Relaxed structures from a DFT study of BH2N(CH3)2 adsorbed on Mo(111)

They can include metastable forms and reference structures, such as a clean host or a free molecule. Learned potentials proposed many of the starting structures, and made any amorphous part.

A slab (BC2H8Mo84N), relaxed in rev-vdW-DF2 with the first 42 atoms held:
96
Lattice="11.7814 0 0 -5.8907 10.203 0 0 0 27.5" pbc="T T F"
Mo 9.257 0.486 6
Mo 1.683 1.943 6
Mo 5.891 3.401 6
Mo -1.683 4.859 6
Mo 2.525 6.316 6
Mo 6.732 7.774 6
Mo -0.841 9.231 6
Mo 6.732 0.972 6.909
Mo -0.841 2.429 6.909
Mo 3.366 3.887 6.909
Mo 7.574 5.344 6.909
Mo 0 6.802 6.909
Mo 4.208 8.26 6.909
Mo -3.366 9.717 6.909
Mo 0 0 7.818
Mo 4.208 1.458 7.818
Mo 8.415 2.915 7.818
Mo 0.842 4.373 7.818
Mo 5.049 5.83 7.818
Mo -2.525 7.288 7.818
Mo 1.683 8.745 7.818
Mo 9.257 0.486 8.727
Mo 1.683 1.943 8.727
Mo 5.891 3.401 8.727
Mo -1.683 4.859 8.727
Mo 2.525 6.316 8.727
Mo 6.732 7.774 8.727
Mo -0.841 9.231 8.727
Mo 6.732 0.972 9.636
Mo -0.841 2.429 9.636
Mo 3.366 3.887 9.636
Mo 7.574 5.344 9.636
Mo 0 6.802 9.636
Mo 4.208 8.26 9.636
Mo -3.366 9.717 9.636
Mo 0 0 10.545
Mo 4.208 1.458 10.545
Mo 8.415 2.915 10.545
Mo 0.842 4.373 10.545
Mo 5.049 5.83 10.545
Mo -2.525 7.288 10.545
Mo 1.683 8.745 10.545
Mo 9.25 0.477 11.458
Mo 1.689 1.942 11.457
Mo 5.882 3.404 11.467
Mo -1.685 4.868 11.458
Mo 2.528 6.32 11.472
Mo 6.732 7.771 11.471
Mo -0.842 9.231 11.475
Mo -0.847 2.425 12.294
Mo 6.729 0.972 12.403
Mo 3.36 3.89 12.405
Mo 7.567 5.335 12.403
Mo 0.002 6.792 12.409
Mo 4.211 8.256 12.411
Mo -3.374 9.709 12.403
Mo 8.411 2.912 13.25
Mo 11.772 0.007 13.276
Mo 4.21 1.455 13.3
Mo 0.829 4.364 13.278
Mo 5.045 5.832 13.308
Mo -2.536 7.289 13.303
Mo 1.672 8.74 13.304
Mo 9.237 0.48 14.238
Mo 1.692 1.939 14.214
Mo -1.704 4.858 14.236
Mo 5.91 3.395 14.298
Mo 2.503 6.302 14.302
Mo 6.712 7.792 14.304
Mo -0.855 9.223 14.305
Mo -0.849 2.424 14.894
Mo 6.764 1.003 15.041
Mo 3.325 3.882 15.033
Mo 7.586 5.299 15.038
Mo -0.005 6.747 15.045
Mo 4.217 8.294 15.046
Mo -3.414 9.734 15.04
Mo 4.205 1.454 15.737
Mo 5.041 5.831 15.743
Mo -2.541 7.288 15.738
Mo 1.668 8.729 15.74
Mo -0.016 0.096 15.822
Mo 8.473 2.894 15.85
Mo 0.789 4.282 15.819
B -0.608 2.378 17.137
H 0.246 3.24 17.547
H -0.132 1.263 17.551
N 9.756 2.652 17.737
H 9.276 0.601 17.943
H -1.709 4.735 17.936
C 9.22 1.527 18.533
C -2.105 3.898 18.529
H 8.167 1.712 18.802
H 8.63 4.118 18.796
H 9.809 1.4 19.461
H -1.511 3.8 19.457

A slab (BC2H8Mo84N), relaxed in rev-vdW-DF2 with the first 42 atoms held:
96
Lattice="11.7814 0 0 -5.8907 10.203 0 0 0 27.5" pbc="T T F"
Mo 9.257 0.486 6
Mo 1.683 1.943 6
Mo 5.891 3.401 6
Mo -1.683 4.859 6
Mo 2.525 6.316 6
Mo 6.732 7.774 6
Mo -0.841 9.231 6
Mo 6.732 0.972 6.909
Mo -0.841 2.429 6.909
Mo 3.366 3.887 6.909
Mo 7.574 5.344 6.909
Mo 0 6.802 6.909
Mo 4.208 8.26 6.909
Mo -3.366 9.717 6.909
Mo 0 0 7.818
Mo 4.208 1.458 7.818
Mo 8.415 2.915 7.818
Mo 0.842 4.373 7.818
Mo 5.049 5.83 7.818
Mo -2.525 7.288 7.818
Mo 1.683 8.745 7.818
Mo 9.257 0.486 8.727
Mo 1.683 1.943 8.727
Mo 5.891 3.401 8.727
Mo -1.683 4.859 8.727
Mo 2.525 6.316 8.727
Mo 6.732 7.774 8.727
Mo -0.841 9.231 8.727
Mo 6.732 0.972 9.636
Mo -0.841 2.429 9.636
Mo 3.366 3.887 9.636
Mo 7.574 5.344 9.636
Mo 0 6.802 9.636
Mo 4.208 8.26 9.636
Mo -3.366 9.717 9.636
Mo 0 0 10.545
Mo 4.208 1.458 10.545
Mo 8.415 2.915 10.545
Mo 0.842 4.373 10.545
Mo 5.049 5.83 10.545
Mo -2.525 7.288 10.545
Mo 1.683 8.745 10.545
Mo -1.683 4.859 11.448
Mo 9.258 0.487 11.466
Mo 1.686 1.939 11.466
Mo 5.888 3.402 11.469
Mo 2.528 6.319 11.463
Mo 6.732 7.774 11.468
Mo -0.84 9.234 11.467
Mo 6.729 0.965 12.406
Mo -0.842 2.429 12.398
Mo 3.367 3.883 12.402
Mo 7.574 5.338 12.402
Mo -0.002 6.795 12.398
Mo 4.206 8.255 12.404
Mo -3.371 9.715 12.408
Mo -0.003 0.004 13.289
Mo 4.203 1.458 13.297
Mo 8.414 2.918 13.264
Mo 0.84 4.371 13.252
Mo 5.045 5.824 13.296
Mo -2.527 7.28 13.265
Mo 1.675 8.745 13.287
Mo 9.227 0.497 14.294
Mo 1.684 1.979 14.3
Mo 5.909 3.38 14.302
Mo -1.69 4.856 14.251
Mo 2.518 6.291 14.291
Mo 6.74 7.781 14.296
Mo -0.883 9.216 14.298
Mo 6.72 0.959 15.03
Mo -0.831 2.403 15.015
Mo 3.358 3.886 15.036
Mo 7.53 5.348 15.029
Mo 0.023 6.814 15.012
Mo 4.201 8.257 15.015
Mo -3.381 9.724 15.028
Mo 4.2 1.452 15.747
Mo 5.029 5.83 15.748
Mo 1.671 8.746 15.737
Mo 5.872 10.201 15.737
Mo 8.451 2.966 15.769
Mo 0.801 4.38 15.797
Mo -2.519 7.209 15.765
B -1.787 4.865 16.703
H 9.108 4.034 17.216
H -2.315 5.963 17.207
N -0.512 4.628 17.599
H -0.883 2.554 17.862
H -0.104 6.698 17.851
C -0.104 5.77 18.445
C -0.542 3.42 18.451
H 0.465 3.203 18.843
H 0.91 5.609 18.844
H -1.235 3.569 19.299
H -0.808 5.889 19.289

A slab (BC2H8Mo84N), relaxed in rev-vdW-DF2 with the first 42 atoms held:
96
Lattice="11.7814 0 0 -5.8907 10.203 0 0 0 27.5" pbc="T T F"
Mo 9.257 0.486 6
Mo 1.683 1.943 6
Mo 5.891 3.401 6
Mo -1.683 4.859 6
Mo 2.525 6.316 6
Mo 6.732 7.774 6
Mo -0.841 9.231 6
Mo 6.732 0.972 6.909
Mo -0.841 2.429 6.909
Mo 3.366 3.887 6.909
Mo 7.574 5.344 6.909
Mo 0 6.802 6.909
Mo 4.208 8.26 6.909
Mo -3.366 9.717 6.909
Mo 0 0 7.818
Mo 4.208 1.458 7.818
Mo 8.415 2.915 7.818
Mo 0.842 4.373 7.818
Mo 5.049 5.83 7.818
Mo -2.525 7.288 7.818
Mo 1.683 8.745 7.818
Mo 9.257 0.486 8.727
Mo 1.683 1.943 8.727
Mo 5.891 3.401 8.727
Mo -1.683 4.859 8.727
Mo 2.525 6.316 8.727
Mo 6.732 7.774 8.727
Mo -0.841 9.231 8.727
Mo 6.732 0.972 9.636
Mo -0.841 2.429 9.636
Mo 3.366 3.887 9.636
Mo 7.574 5.344 9.636
Mo 0 6.802 9.636
Mo 4.208 8.26 9.636
Mo -3.366 9.717 9.636
Mo 0 0 10.545
Mo 4.208 1.458 10.545
Mo 8.415 2.915 10.545
Mo 0.842 4.373 10.545
Mo 5.049 5.83 10.545
Mo -2.525 7.288 10.545
Mo 1.683 8.745 10.545
Mo 9.26 0.488 11.472
Mo 1.684 1.935 11.468
Mo 5.891 3.403 11.475
Mo -1.692 4.852 11.457
Mo 2.534 6.316 11.457
Mo 6.728 7.774 11.47
Mo -0.845 9.238 11.459
Mo 0 6.794 12.294
Mo 6.735 0.963 12.404
Mo -0.837 2.424 12.405
Mo 3.36 3.879 12.403
Mo 7.573 5.346 12.409
Mo 4.202 8.26 12.41
Mo -3.373 9.705 12.404
Mo 0.837 4.372 13.247
Mo 4.198 1.462 13.3
Mo 8.408 2.908 13.301
Mo 5.05 5.827 13.304
Mo -2.521 7.282 13.279
Mo 1.672 8.734 13.277
Mo 5.885 10.201 13.308
Mo -1.689 4.842 14.235
Mo 2.525 6.305 14.236
Mo -0.858 9.242 14.214
Mo 9.234 0.462 14.302
Mo 1.664 1.965 14.3
Mo 5.886 3.397 14.306
Mo 6.741 7.764 14.301
Mo -0.008 6.794 14.894
Mo 6.725 0.921 15.038
Mo -0.826 2.465 15.037
Mo 3.307 3.9 15.04
Mo 7.609 5.37 15.049
Mo 4.161 8.255 15.044
Mo -3.355 9.683 15.034
Mo 4.193 1.456 15.737
Mo 8.401 2.901 15.737
Mo 5.053 5.825 15.739
Mo 5.878 10.198 15.742
Mo 0.81 4.434 15.85
Mo -2.438 7.292 15.823
Mo 1.588 8.685 15.82
B -0.101 7.032 17.137
H 0.629 8.001 17.546
H -1.271 7.343 17.551
N 0.372 5.668 17.738
H -1.59 4.898 17.934
H 2.386 6.281 17.948
C -0.668 4.974 18.528
C 1.612 5.77 18.537
H -0.335 3.957 18.793
H 1.98 4.766 18.807
H -0.881 5.534 19.458
H 1.425 6.343 19.464

A slab (BC2H8Mo84N), relaxed in rev-vdW-DF2 with the first 42 atoms held:
96
Lattice="11.7814 0 0 -5.8907 10.203 0 0 0 27.5" pbc="T T F"
Mo 9.257 0.486 6
Mo 1.683 1.943 6
Mo 5.891 3.401 6
Mo -1.683 4.859 6
Mo 2.525 6.316 6
Mo 6.732 7.774 6
Mo -0.841 9.231 6
Mo 6.732 0.972 6.909
Mo -0.841 2.429 6.909
Mo 3.366 3.887 6.909
Mo 7.574 5.344 6.909
Mo 0 6.802 6.909
Mo 4.208 8.26 6.909
Mo -3.366 9.717 6.909
Mo 0 0 7.818
Mo 4.208 1.458 7.818
Mo 8.415 2.915 7.818
Mo 0.842 4.373 7.818
Mo 5.049 5.83 7.818
Mo -2.525 7.288 7.818
Mo 1.683 8.745 7.818
Mo 9.257 0.486 8.727
Mo 1.683 1.943 8.727
Mo 5.891 3.401 8.727
Mo -1.683 4.859 8.727
Mo 2.525 6.316 8.727
Mo 6.732 7.774 8.727
Mo -0.841 9.231 8.727
Mo 6.732 0.972 9.636
Mo -0.841 2.429 9.636
Mo 3.366 3.887 9.636
Mo 7.574 5.344 9.636
Mo 0 6.802 9.636
Mo 4.208 8.26 9.636
Mo -3.366 9.717 9.636
Mo 0 0 10.545
Mo 4.208 1.458 10.545
Mo 8.415 2.915 10.545
Mo 0.842 4.373 10.545
Mo 5.049 5.83 10.545
Mo -2.525 7.288 10.545
Mo 1.683 8.745 10.545
Mo 9.255 0.488 11.475
Mo 1.678 1.939 11.459
Mo 5.899 3.398 11.456
Mo -1.686 4.86 11.47
Mo 2.519 6.325 11.457
Mo 6.74 7.78 11.469
Mo -0.84 9.228 11.471
Mo 3.368 3.885 12.295
Mo 6.724 0.965 12.41
Mo -0.844 2.43 12.403
Mo 7.57 5.346 12.404
Mo -0.005 6.792 12.409
Mo 4.209 8.252 12.403
Mo -3.36 9.713 12.406
Mo 5.043 5.827 13.248
Mo 4.201 1.465 13.276
Mo 8.415 2.916 13.302
Mo 0.847 4.37 13.279
Mo -2.527 7.287 13.309
Mo 1.675 8.748 13.304
Mo 5.879 10.196 13.299
Mo 1.664 1.927 14.216
Mo 5.893 3.407 14.237
Mo 2.518 6.322 14.236
Mo 9.244 0.488 14.308
Mo -1.666 4.854 14.301
Mo 6.707 7.748 14.297
Mo -0.854 9.245 14.304
Mo 3.359 3.881 14.895
Mo 6.678 0.99 15.047
Mo -0.811 2.449 15.041
Mo 7.523 5.346 15.037
Mo 0.015 6.763 15.047
Mo 4.21 8.201 15.038
Mo -3.361 9.746 15.034
Mo 8.416 2.913 15.738
Mo -2.531 7.282 15.743
Mo 1.667 8.751 15.739
Mo 5.878 10.191 15.737
Mo 4.144 1.533 15.821
Mo 0.919 4.324 15.822
Mo 4.989 5.773 15.848
B 3.182 3.69 17.138
H 3.503 2.521 17.549
H 1.978 3.832 17.55
N 4.123 4.786 17.736
H 5.773 3.477 17.941
H 2.582 6.224 17.94
C 5.242 4.237 18.532
C 3.411 5.811 18.531
H 5.952 5.036 18.8
H 4.095 6.632 18.801
H 4.86 3.772 19.461
H 3.007 5.364 19.459

A slab (BC2H8Mo84N), relaxed in rev-vdW-DF2 with the first 42 atoms held:
96
Lattice="11.7814 0 0 -5.8907 10.203 0 0 0 27.5" pbc="T T F"
Mo 9.257 0.486 6
Mo 1.683 1.943 6
Mo 5.891 3.401 6
Mo -1.683 4.859 6
Mo 2.525 6.316 6
Mo 6.732 7.774 6
Mo -0.841 9.231 6
Mo 6.732 0.972 6.909
Mo -0.841 2.429 6.909
Mo 3.366 3.887 6.909
Mo 7.574 5.344 6.909
Mo 0 6.802 6.909
Mo 4.208 8.26 6.909
Mo -3.366 9.717 6.909
Mo 0 0 7.818
Mo 4.208 1.458 7.818
Mo 8.415 2.915 7.818
Mo 0.842 4.373 7.818
Mo 5.049 5.83 7.818
Mo -2.525 7.288 7.818
Mo 1.683 8.745 7.818
Mo 9.257 0.486 8.727
Mo 1.683 1.943 8.727
Mo 5.891 3.401 8.727
Mo -1.683 4.859 8.727
Mo 2.525 6.316 8.727
Mo 6.732 7.774 8.727
Mo -0.841 9.231 8.727
Mo 6.732 0.972 9.636
Mo -0.841 2.429 9.636
Mo 3.366 3.887 9.636
Mo 7.574 5.344 9.636
Mo 0 6.802 9.636
Mo 4.208 8.26 9.636
Mo -3.366 9.717 9.636
Mo 0 0 10.545
Mo 4.208 1.458 10.545
Mo 8.415 2.915 10.545
Mo 0.842 4.373 10.545
Mo 5.049 5.83 10.545
Mo -2.525 7.288 10.545
Mo 1.683 8.745 10.545
Mo 9.257 0.486 11.469
Mo 1.685 1.94 11.466
Mo 5.889 3.405 11.467
Mo -1.687 4.86 11.472
Mo 2.524 6.316 11.464
Mo 6.732 7.77 11.462
Mo -0.839 9.235 11.465
Mo -0.84 2.425 12.341
Mo 6.734 0.979 12.405
Mo 3.357 3.887 12.399
Mo 7.571 5.334 12.392
Mo 0 6.796 12.392
Mo 4.205 8.256 12.395
Mo -3.366 9.718 12.397
Mo 4.211 1.468 13.297
Mo 8.438 2.915 13.299
Mo 0.814 4.354 13.272
Mo 5.044 5.826 13.291
Mo -2.529 7.292 13.291
Mo 1.668 8.745 13.294
Mo 5.891 10.195 13.286
Mo -1.686 4.864 14.25
Mo 9.233 0.494 14.258
Mo 1.684 1.968 14.274
Mo 5.902 3.398 14.291
Mo 2.504 6.293 14.277
Mo 6.724 7.778 14.283
Mo -0.847 9.246 14.283
Mo 6.739 0.987 15.045
Mo -0.821 2.357 15.041
Mo 3.33 3.905 15.037
Mo 7.568 5.345 15.028
Mo 0 6.786 15.023
Mo 4.188 8.263 15.013
Mo -3.37 9.734 15.022
Mo 4.215 1.466 15.745
Mo 5.033 5.828 15.741
Mo -2.55 7.318 15.732
Mo 1.674 8.73 15.74
Mo 8.353 3.006 15.834
Mo 5.899 10.135 15.755
Mo 0.826 4.488 15.866
H -0.893 2.081 16.925
B -1.238 3.379 16.967
H 9.355 3.502 17.443
N -0.238 4.116 17.825
H -1.458 5.83 17.985
H 1.098 2.48 18.056
C -0.764 5.248 18.609
C 0.668 3.292 18.659
H 0.058 5.906 18.927
H 1.486 3.92 19.046
H 0.114 2.856 19.51
H -1.304 4.875 19.499
